Relaxed surfaces of InSe4Ga3 (P3m1)

Miller indices refer to the conventional cell with roughly a = 3.8 Å, c = 32.6 Å. A slab's termination, or an adsorbate's site, needn't be the most stable one. Unless it was free, the lattice is the bulk crystal's, which may come from another functional.

A (0001) slab (6 Ga, 2 In and 8 Se atoms), relaxed in r2SCAN+rVV10 with the first 10 atoms held:
16
Lattice="3.8158 0 0 -1.9079 3.3045 0 0 0 43.744" pbc="T T F"
Se 0 0 11.863
Se 0 2.203 15.152
Ga 0 0 16.281
Ga 0 0 18.716
Se 0 2.203 19.845
Se 0 0 23.098
Ga 1.908 1.102 24.227
Ga 1.908 1.102 26.662
Se 0 0 27.791
Se 1.908 1.102 31.036
Se 0 0 7.17
Ga 0 2.203 8.299
Ga 0 2.203 10.733
In 0 0 32.417
In 0 0 35.192
Se 1.908 1.102 36.574

A (11-20) slab (36 Ga, 12 In and 48 Se atoms), relaxed in r2SCAN+rVV10:
96
Lattice="6.6091 0 0 0 32.6117 0 0 0 23.8794" pbc="T T F"
Se 4.152 2.636 6.667
Se 4.143 30 6.655
Se 6.509 5.899 7.132
Se 0.117 26.707 7.147
In 6.262 1.411 7.185
Se 6.501 10.662 7.172
Se 2.348 13.922 7.169
Se 2.347 18.708 7.175
Se 0.102 21.933 7.164
In 6.251 31.219 7.19
Ga 1.792 7.067 7.738
Ga 4.827 23.121 7.746
Ga 4.821 25.563 7.737
Ga 1.797 9.509 7.752
Ga 0.453 15.09 7.754
Ga 0.453 17.536 7.755
In 3.261 1.406 8.794
In 3.258 31.219 8.79
Se 1.025 2.768 8.917
Se 1.02 29.86 8.918
Ga 5.48 7.028 9.016
Ga 5.479 9.475 9.023
Ga 3.372 15.09 9.03
Ga 3.375 17.534 9.032
Ga 1.143 23.097 9.021
Ga 1.144 25.545 9.013
Se 3.319 5.808 9.105
Se 3.334 10.717 9.146
Se 5.526 13.86 9.135
Se 5.527 18.764 9.136
Se 3.305 21.881 9.131
Se 3.292 26.789 9.123
Se 4.316 2.683 10.893
Se 4.308 29.94 10.892
In 6.591 1.4 10.952
Se 6.596 5.919 10.981
Ga 2.207 7.019 11.008
Ga 2.21 9.469 11.014
Se 6.602 10.574 10.986
Se 2.253 13.976 10.987
Ga 0.039 15.085 11.017
Ga 0.039 17.533 11.014
Se 2.254 18.64 10.99
Se 0.031 22.011 10.992
Ga 4.424 23.119 11.008
Ga 4.421 25.57 11.012
Se 0.033 26.666 10.977
In 6.583 31.225 10.955
In 3.286 1.4 12.927
Se 3.292 5.919 12.898
Ga 5.512 7.019 12.872
Ga 5.514 9.469 12.865
Se 3.297 10.574 12.893
Se 5.558 13.976 12.892
Ga 3.344 15.085 12.862
Ga 3.343 17.533 12.866
Se 5.558 18.64 12.889
Se 3.336 22.011 12.887
Ga 1.119 23.119 12.871
Ga 1.117 25.57 12.867
Se 3.338 26.666 12.903
In 3.278 31.225 12.925
Se 1.011 2.683 12.987
Se 1.004 29.94 12.987
Se 0.029 10.717 14.733
Se 2.221 13.86 14.745
Se 2.223 18.764 14.743
Se 0 21.881 14.748
Se 0.015 5.808 14.774
Ga 0.067 15.09 14.85
Ga 0.07 17.534 14.848
Se 6.596 26.789 14.756
Ga 2.176 7.028 14.863
Ga 2.175 9.475 14.857
Ga 4.448 23.097 14.859
Ga 4.448 25.545 14.866
Se 4.33 2.768 14.962
Se 4.324 29.86 14.961
In 6.566 1.406 15.086
In 6.562 31.219 15.089
Ga 5.096 7.067 16.141
Ga 5.102 9.509 16.127
Ga 3.757 15.09 16.126
Ga 3.757 17.536 16.124
Ga 1.523 23.121 16.133
Ga 1.516 25.563 16.142
In 2.958 1.411 16.695
Se 3.205 5.899 16.748
Se 3.197 10.662 16.707
Se 5.653 13.922 16.71
Se 5.652 18.708 16.704
Se 3.407 21.933 16.716
Se 3.422 26.707 16.732
In 2.946 31.219 16.689
Se 0.847 2.636 17.212
Se 0.838 30 17.225

A (0001) slab (6 Ga, 2 In and 8 Se atoms), relaxed in r2SCAN+rVV10 with the first 10 atoms held:
16
Lattice="3.8158 0 0 -1.9079 3.3045 0 0 0 43.6983" pbc="T T F"
Se 0 0 11.863
Se 1.908 1.102 15.108
In 0 0 16.489
In 0 0 19.264
Se 1.908 1.102 20.646
Se 0 0 23.853
Ga 0 2.203 24.982
Ga 0 2.203 27.417
Se 0 0 28.546
Se 0 2.203 31.835
Se 0 0 7.17
Ga 1.908 1.102 8.299
Ga 1.908 1.102 10.733
Ga 0 0 32.964
Ga 0 0 35.399
Se 0 2.203 36.528
